Relaxed structures: Fm-3m Pt(111) on Fd-3m MgCu2(111)

13 cells of Pt(111) on 4 of MgCu2(111), with [4-1-3] along [10-1]; the film is strained by −2.2% and −2.2% in the plane and +3.1% along its normal. The learned potential PET-MAD placed the film on the substrate, for up to three pairs of terminations. DFT then relaxed up to 6 Å on each side of the interface, with the rest of the substrate held and the rest of the film rigid, and the same atoms of each slab alone.

The interface (Cu48Mg24Pt78), relaxed in r2SCAN+rVV10:
150
Lattice="9.8142 0 0 -4.9071 8.4994 0 0 0 38.4" pbc="T T F"
Cu 2.451 0.022 7.282
Cu 7.358 0.022 7.282
Cu 1.243 2.114 7.282
Cu 3.661 2.115 7.283
Cu 6.15 2.114 7.282
Cu 8.568 2.115 7.283
Cu -0.002 4.271 7.282
Cu 4.905 4.271 7.282
Cu -1.211 6.364 7.282
Cu 1.207 6.364 7.283
Cu 3.696 6.364 7.282
Cu 6.114 6.364 7.283
Mg 2.452 4.248 8.572
Mg 7.36 4.248 8.572
Mg -0.001 8.498 8.572
Mg 4.906 8.498 8.572
Cu -0.001 2.834 9.195
Cu 4.906 2.834 9.195
Cu -2.454 7.084 9.195
Cu 2.453 7.084 9.195
Mg 2.454 1.415 9.697
Mg 7.361 1.415 9.697
Mg 0 5.664 9.697
Mg 4.907 5.664 9.697
Cu 0.001 1.415 11.165
Cu 4.908 1.415 11.165
Cu -1.228 3.543 11.165
Cu 1.23 3.544 11.164
Cu 3.679 3.543 11.165
Cu 6.138 3.544 11.164
Cu -2.453 5.664 11.165
Cu 2.454 5.664 11.165
Cu -3.682 7.793 11.165
Cu -1.223 7.794 11.164
Cu 1.225 7.793 11.165
Cu 3.684 7.794 11.164
Mg 0.02 5.669 12.65
Mg 2.45 1.427 12.65
Mg 7.367 1.418 12.664
Mg 4.912 5.647 12.65
Cu 4.912 0.021 13.157
Cu -2.428 4.238 13.158
Cu 2.46 4.248 13.165
Cu 4.894 8.486 13.156
Mg -2.452 7.086 13.597
Mg 0 2.834 13.706
Mg 4.91 2.834 13.704
Mg 2.456 7.085 13.704
Cu 1.188 0.684 15.149
Cu 3.619 0.755 15.124
Cu -1.148 5.002 15.131
Cu 1.237 5.02 15.146
Cu 4.901 6.999 15.129
Cu 8.546 0.66 15.163
Cu 6.119 0.78 15.168
Cu 2.396 2.805 15.156
Cu 7.434 2.826 15.165
Cu 3.735 4.915 15.152
Cu 6.178 4.938 15.151
Cu 0.01 7.136 15.151
Mg -2.452 7.082 16.502
Mg 5.002 2.925 16.848
Mg 2.33 7.149 16.849
Mg 0.025 2.708 16.855
Cu 7.365 1.435 17.218
Cu 2.228 1.368 17.264
Mg 2.451 4.263 17.302
Cu 5.053 5.499 17.271
Cu 0.085 5.886 17.26
Mg 4.702 0.213 17.384
Mg -2.183 4.321 17.38
Mg 4.837 8.233 17.379
Pt -2.456 7.128 19.097
Pt 5.844 1.884 19.273
Pt -1.333 2.544 19.277
Pt 1.325 3.162 19.321
Pt 3.989 3.874 19.322
Pt 2.039 5.824 19.3
Pt 2.833 8.427 19.27
Pt 3.258 1.236 19.5
Pt -0.598 5.112 19.5
Pt 4.692 6.514 19.502
Pt 0.625 0.625 19.555
Pt 6.535 4.549 19.559
Pt 0.19 7.694 19.575
Pt 2.453 4.289 21.735
Pt 6.237 0.372 21.765
Pt 8.867 1.021 21.76
Pt 1.73 1.695 21.848
Pt 4.37 2.342 21.776
Pt 6.991 2.976 21.767
Pt -0.188 3.611 21.775
Pt 5.066 4.958 21.849
Pt -2.082 5.607 21.806
Pt 3.191 6.918 21.771
Pt -3.947 7.563 21.82
Pt -1.32 8.201 21.82
Pt 0.579 6.216 21.853
Pt 2.14 0.157 24.142
Pt 4.787 0.82 24.131
Pt 7.422 1.466 24.093
Pt 0.246 2.115 24.127
Pt 2.9 2.779 24.129
Pt 5.541 3.428 24.128
Pt -1.631 4.071 24.129
Pt 1.012 4.724 24.131
Pt 3.637 5.391 24.134
Pt 6.291 6.045 24.138
Pt -0.886 6.694 24.139
Pt 1.759 7.354 24.124
Pt 4.391 8.006 24.134
Pt 0.695 0.596 26.449
Pt 3.337 1.25 26.449
Pt 5.98 1.903 26.449
Pt -1.192 2.557 26.449
Pt 1.45 3.211 26.449
Pt 4.092 3.865 26.449
Pt 6.734 4.519 26.449
Pt -0.438 5.172 26.449
Pt 2.205 5.826 26.449
Pt 4.847 6.48 26.449
Pt -2.325 7.134 26.449
Pt 0.317 7.788 26.449
Pt 2.96 8.441 26.449
Pt 6.359 0.375 28.775
Pt 9.002 1.029 28.775
Pt 1.83 1.683 28.775
Pt 4.472 2.337 28.775
Pt 7.114 2.99 28.775
Pt -0.058 3.644 28.775
Pt 2.585 4.298 28.775
Pt 5.227 4.952 28.775
Pt -1.945 5.606 28.775
Pt 0.697 6.259 28.775
Pt 3.34 6.913 28.775
Pt -3.832 7.567 28.775
Pt -1.19 8.221 28.775
Pt 2.204 0.155 31.142
Pt 4.846 0.809 31.142
Pt 7.489 1.463 31.142
Pt 0.317 2.117 31.142
Pt 2.959 2.771 31.142
Pt 5.601 3.425 31.142
Pt -1.571 4.078 31.142
Pt 1.072 4.732 31.142
Pt 3.714 5.386 31.142
Pt -3.458 6.04 31.142
Pt -0.816 6.693 31.142
Pt 1.827 7.347 31.142
Pt 4.469 8.001 31.142

The strained slab of Fm-3m Pt(111) alone (Pt78), relaxed in r2SCAN+rVV10:
78
Lattice="9.8142 0 0 -4.9071 8.4994 0 0 0 25.6" pbc="T T F"
Pt 0.468 0.522 6.983
Pt 3.11 1.176 6.983
Pt 5.753 1.83 6.983
Pt -1.419 2.484 6.984
Pt 1.223 3.138 6.984
Pt 3.865 3.791 6.984
Pt 6.507 4.445 6.984
Pt -0.665 5.099 6.984
Pt 1.978 5.753 6.985
Pt 4.62 6.406 6.984
Pt -2.552 7.06 6.983
Pt 0.09 7.714 6.984
Pt 2.733 8.368 6.984
Pt 6.195 0.349 9.324
Pt 8.838 1.003 9.324
Pt 1.666 1.657 9.323
Pt 4.308 2.31 9.323
Pt 6.95 2.964 9.324
Pt -0.222 3.618 9.324
Pt 2.42 4.272 9.324
Pt 5.063 4.926 9.324
Pt -2.109 5.58 9.324
Pt 0.533 6.234 9.325
Pt 3.175 6.887 9.325
Pt -3.997 7.541 9.324
Pt -1.354 8.195 9.323
Pt 2.086 0.165 11.644
Pt 4.728 0.818 11.644
Pt 7.371 1.472 11.644
Pt 0.199 2.126 11.644
Pt 2.841 2.78 11.644
Pt 5.483 3.433 11.644
Pt -1.689 4.088 11.644
Pt 0.954 4.741 11.645
Pt 3.596 5.395 11.645
Pt 6.238 6.049 11.644
Pt -0.934 6.703 11.644
Pt 1.709 7.357 11.645
Pt 4.351 8.01 11.644
Pt 0.615 0.614 13.961
Pt 3.257 1.268 13.961
Pt 5.899 1.922 13.961
Pt -1.273 2.576 13.961
Pt 1.37 3.229 13.961
Pt 4.012 3.883 13.961
Pt 6.654 4.537 13.961
Pt -0.517 5.191 13.961
Pt 2.125 5.845 13.961
Pt 4.767 6.498 13.961
Pt -2.405 7.152 13.961
Pt 0.237 7.806 13.961
Pt 2.88 8.46 13.961
Pt 6.279 0.394 16.287
Pt 8.922 1.047 16.287
Pt 1.75 1.701 16.287
Pt 4.392 2.355 16.287
Pt 7.034 3.009 16.287
Pt -0.138 3.663 16.287
Pt 2.505 4.316 16.287
Pt 5.147 4.97 16.287
Pt -2.025 5.624 16.287
Pt 0.617 6.278 16.287
Pt 3.26 6.932 16.287
Pt -3.912 7.585 16.287
Pt -1.27 8.239 16.287
Pt 2.124 0.174 18.654
Pt 4.767 0.828 18.654
Pt 7.409 1.482 18.654
Pt 0.237 2.135 18.654
Pt 2.879 2.789 18.654
Pt 5.521 3.443 18.654
Pt -1.651 4.097 18.654
Pt 0.992 4.75 18.654
Pt 3.634 5.404 18.654
Pt 6.276 6.058 18.654
Pt -0.896 6.712 18.654
Pt 1.747 7.366 18.654
Pt 4.389 8.02 18.654

The interface (Cu48Mg24Pt78), relaxed in r2SCAN+rVV10:
150
Lattice="9.8142 0 0 -4.9071 8.4994 0 0 0 38.4" pbc="T T F"
Mg 4.904 0 7.109
Mg 9.811 0 7.109
Mg 2.45 4.249 7.109
Mg 7.358 4.249 7.109
Cu -0.001 2.834 7.526
Cu 4.906 2.834 7.526
Cu -2.455 7.084 7.526
Cu 2.452 7.084 7.526
Mg 2.452 1.415 8.04
Mg 7.359 1.415 8.04
Mg -0.002 5.665 8.04
Mg 4.905 5.665 8.04
Cu -0.002 1.418 9.518
Cu 4.905 1.418 9.518
Cu -1.229 3.538 9.517
Cu 1.224 3.542 9.519
Cu 3.679 3.538 9.517
Cu 6.131 3.542 9.519
Cu -2.455 5.667 9.518
Cu 2.452 5.667 9.518
Cu -3.682 7.788 9.517
Cu -1.229 7.792 9.519
Cu 1.225 7.788 9.517
Cu 3.678 7.792 9.519
Mg 2.453 1.416 11.035
Mg 7.36 1.416 11.035
Mg -0.001 5.665 11.035
Mg 4.907 5.665 11.035
Cu 4.906 -0.001 11.508
Cu 9.813 -0.001 11.508
Cu 2.453 4.249 11.508
Cu 7.36 4.249 11.508
Mg 0 2.833 11.991
Mg 4.907 2.833 11.991
Mg -2.454 7.083 11.991
Mg 2.454 7.083 11.991
Cu 1.231 0.714 13.508
Cu 3.689 0.721 13.501
Cu 6.142 0.695 13.502
Cu 8.603 0.696 13.472
Cu 7.368 2.825 13.502
Cu 2.457 2.852 13.473
Cu -1.241 4.946 13.471
Cu 1.219 4.955 13.504
Cu 3.682 4.962 13.52
Cu 6.133 4.956 13.516
Cu -0.009 7.083 13.504
Cu 4.917 7.082 13.519
Mg 0.005 2.829 15.04
Mg 4.968 2.859 15
Mg 2.458 7.024 14.999
Mg -2.497 7.114 14.999
Cu 7.447 1.349 15.46
Cu 2.471 1.527 15.459
Cu -0.104 5.625 15.457
Cu 4.912 5.666 15.545
Mg 4.907 0.004 16.044
Mg 2.454 4.254 16.141
Mg -2.457 4.256 16.151
Mg -4.907 8.498 16.15
Cu 2.481 0.195 17.403
Cu 6.278 2.003 17.398
Cu 3.879 2.201 17.37
Cu 1.053 6.306 17.394
Cu -1.382 6.523 17.364
Cu 2.418 8.29 17.373
Cu -1.121 1.944 17.49
Cu 1.329 2.319 17.484
Cu 5.136 4.232 17.528
Cu -0.218 4.253 17.49
Cu 3.554 6.189 17.517
Cu -3.771 6.577 17.526
Pt 4.903 0.003 18.745
Pt 7.499 0.758 19.641
Pt 0.356 1.283 19.584
Pt 2.96 1.877 19.647
Pt 5.55 2.639 19.646
Pt -1.528 3.306 19.593
Pt 1.163 3.913 19.588
Pt 3.727 4.591 19.608
Pt 6.423 5.208 19.621
Pt -0.66 5.869 19.636
Pt 4.529 7.242 19.6
Pt 1.934 6.625 19.652
Pt -2.607 7.756 19.653
Pt 3.428 0.426 21.922
Pt 6.019 1.091 21.912
Pt 0.381 7.01 21.91
Pt 8.691 1.752 21.976
Pt 1.518 2.402 21.977
Pt 4.137 3.065 21.974
Pt 6.794 3.694 21.968
Pt -0.366 4.364 21.982
Pt 2.258 5.041 21.968
Pt 4.909 5.681 21.97
Pt -2.248 6.307 21.974
Pt 3.033 7.659 21.976
Pt -4.124 8.291 21.967
Pt 9.111 0.225 24.296
Pt 1.939 0.882 24.3
Pt 4.578 1.531 24.268
Pt 7.218 2.184 24.297
Pt 0.046 2.842 24.296
Pt 2.686 3.501 24.294
Pt 5.33 4.146 24.293
Pt -1.841 4.8 24.296
Pt 0.8 5.462 24.296
Pt 3.444 6.116 24.296
Pt -3.723 6.763 24.293
Pt -1.081 7.423 24.269
Pt 1.549 8.075 24.272
Pt 5.011 0.004 26.609
Pt 7.654 0.658 26.609
Pt 0.482 1.312 26.609
Pt 3.124 1.966 26.609
Pt 5.766 2.62 26.609
Pt -1.406 3.273 26.609
Pt 1.237 3.927 26.609
Pt 3.879 4.581 26.609
Pt 6.521 5.235 26.609
Pt -0.651 5.889 26.609
Pt 1.992 6.542 26.609
Pt 4.634 7.196 26.609
Pt -2.538 7.85 26.609
Pt 3.504 0.438 28.935
Pt 6.146 1.091 28.935
Pt 8.789 1.745 28.935
Pt 1.617 2.399 28.935
Pt 4.259 3.053 28.935
Pt 6.901 3.707 28.935
Pt -0.271 4.36 28.935
Pt 2.372 5.014 28.935
Pt 5.014 5.668 28.935
Pt -2.158 6.322 28.935
Pt 0.484 6.976 28.935
Pt 3.127 7.629 28.935
Pt -4.045 8.283 28.935
Pt 9.163 0.218 31.302
Pt 1.991 0.872 31.302
Pt 4.633 1.526 31.302
Pt 7.276 2.179 31.302
Pt 0.104 2.833 31.302
Pt 2.746 3.487 31.302
Pt 5.388 4.141 31.302
Pt -1.784 4.795 31.302
Pt 0.859 5.448 31.302
Pt 3.501 6.102 31.302
Pt -3.671 6.756 31.302
Pt -1.029 7.41 31.302
Pt 1.614 8.063 31.302

The interface (Cu48Mg24Pt78), relaxed in r2SCAN+rVV10:
150
Lattice="9.8142 0 0 -4.9071 8.4994 0 0 0 38.4" pbc="T T F"
Cu 0 2.834 6.971
Cu 4.907 2.834 6.971
Cu -2.454 7.084 6.971
Cu 2.453 7.084 6.971
Mg 2.453 1.415 7.45
Mg 7.36 1.415 7.45
Mg -0.001 5.664 7.45
Mg 4.906 5.664 7.45
Cu -0.006 1.416 8.893
Cu 4.901 1.416 8.893
Cu -1.229 3.545 8.893
Cu 1.226 3.541 8.896
Cu 3.678 3.545 8.893
Cu 6.134 3.541 8.896
Cu -2.459 5.666 8.893
Cu 2.448 5.666 8.893
Cu -3.683 7.794 8.893
Cu -1.227 7.791 8.896
Cu 1.225 7.794 8.893
Cu 3.68 7.791 8.896
Mg 2.453 1.413 10.413
Mg 7.36 1.413 10.413
Mg 0 5.663 10.413
Mg 4.907 5.663 10.413
Cu 0 0.001 10.872
Cu 4.907 0.001 10.872
Cu -2.454 4.25 10.872
Cu 2.453 4.25 10.872
Mg 0.001 2.83 11.386
Mg 4.908 2.83 11.386
Mg -2.453 7.079 11.386
Mg 2.454 7.079 11.386
Cu -1.215 4.957 12.839
Cu 1.228 4.955 12.845
Cu 0.012 7.075 12.834
Cu 1.237 0.702 12.877
Cu 3.673 0.702 12.867
Cu 6.145 0.714 12.879
Cu 8.58 0.71 12.886
Cu 2.457 2.807 12.871
Cu 7.361 2.817 12.869
Cu 3.692 4.951 12.861
Cu 6.125 4.956 12.854
Cu 4.899 7.071 12.862
Mg 0.006 2.819 14.384
Mg 4.908 2.831 14.416
Mg -2.455 7.071 14.375
Mg 2.468 7.091 14.427
Cu 0.014 5.71 14.848
Cu 4.901 5.682 14.917
Cu 2.47 1.346 14.962
Cu 7.337 1.42 14.977
Mg 7.359 4.24 15.14
Mg 4.901 0.003 15.157
Mg 2.461 4.263 15.151
Mg -4.898 8.497 15.178
Cu 0.018 4.263 16.734
Cu -1.213 6.486 16.801
Cu 1.213 2.116 16.874
Cu 3.702 2.127 16.878
Cu -1.216 2.183 16.941
Cu 4.928 4.276 16.896
Cu 1.248 6.382 16.903
Cu -3.635 6.484 16.854
Cu 7.38 0.014 17.046
Cu 3.696 6.396 17.008
Cu 6.158 2.179 17.052
Cu 2.472 0.059 17.515
Mg 2.397 4.178 17.821
Mg -2.349 4.42 17.796
Mg 0.081 8.49 17.835
Mg 9.762 0.07 17.854
Pt 4.554 3.002 19.219
Pt 5.294 5.62 19.224
Pt 0.014 4.323 19.31
Pt -1.85 6.324 19.463
Pt 6.467 1.038 19.638
Pt -0.776 1.766 19.642
Pt 1.878 2.32 19.574
Pt 3.388 7.539 19.646
Pt 0.799 6.859 19.658
Pt 3.764 0.461 19.9
Pt -3.703 8.188 19.913
Pt 7.082 3.618 20.016
Pt 2.736 4.978 20.05
Pt 0.412 2.8 21.998
Pt -1.448 4.762 22.03
Pt 9.454 0.189 22.077
Pt 4.962 1.512 22.07
Pt 3.059 3.408 22.123
Pt 5.639 4.116 22.127
Pt 1.154 5.394 22.124
Pt -3.339 6.665 22.091
Pt -0.719 7.351 22.063
Pt 1.911 8.017 22.052
Pt 2.278 0.837 22.178
Pt 7.594 2.121 22.162
Pt 3.861 6.102 22.158
Pt 8.006 0.594 24.425
Pt 0.822 1.26 24.441
Pt 3.482 1.909 24.43
Pt 6.116 2.558 24.447
Pt -1.046 3.223 24.414
Pt 1.577 3.864 24.436
Pt -2.935 5.18 24.431
Pt -0.309 5.83 24.398
Pt 2.332 6.488 24.444
Pt 4.993 7.146 24.44
Pt -2.177 7.788 24.441
Pt 0.462 8.441 24.416
Pt 4.23 4.528 24.451
Pt 3.917 0.376 26.752
Pt 6.559 1.03 26.752
Pt -0.613 1.684 26.752
Pt 2.029 2.338 26.752
Pt 4.671 2.992 26.752
Pt 7.314 3.645 26.752
Pt 0.142 4.299 26.752
Pt 2.784 4.953 26.752
Pt 5.426 5.607 26.752
Pt -1.746 6.261 26.752
Pt 0.897 6.915 26.752
Pt 3.539 7.568 26.752
Pt -3.633 8.222 26.752
Pt 9.581 0.156 29.078
Pt 2.409 0.81 29.078
Pt 5.051 1.464 29.078
Pt 7.694 2.117 29.078
Pt 0.522 2.771 29.078
Pt 3.164 3.425 29.078
Pt 5.806 4.079 29.078
Pt -1.366 4.732 29.078
Pt 1.277 5.386 29.078
Pt 3.919 6.04 29.078
Pt -3.253 6.694 29.078
Pt -0.611 7.348 29.078
Pt 2.032 8.002 29.078
Pt 8.068 0.59 31.445
Pt 0.896 1.244 31.445
Pt 3.538 1.898 31.445
Pt 6.181 2.551 31.445
Pt -0.991 3.205 31.445
Pt 1.651 3.859 31.445
Pt 4.293 4.513 31.445
Pt -2.879 5.167 31.445
Pt -0.236 5.82 31.445
Pt 2.406 6.474 31.445
Pt 5.048 7.128 31.445
Pt -2.124 7.782 31.445
Pt 0.519 8.436 31.445
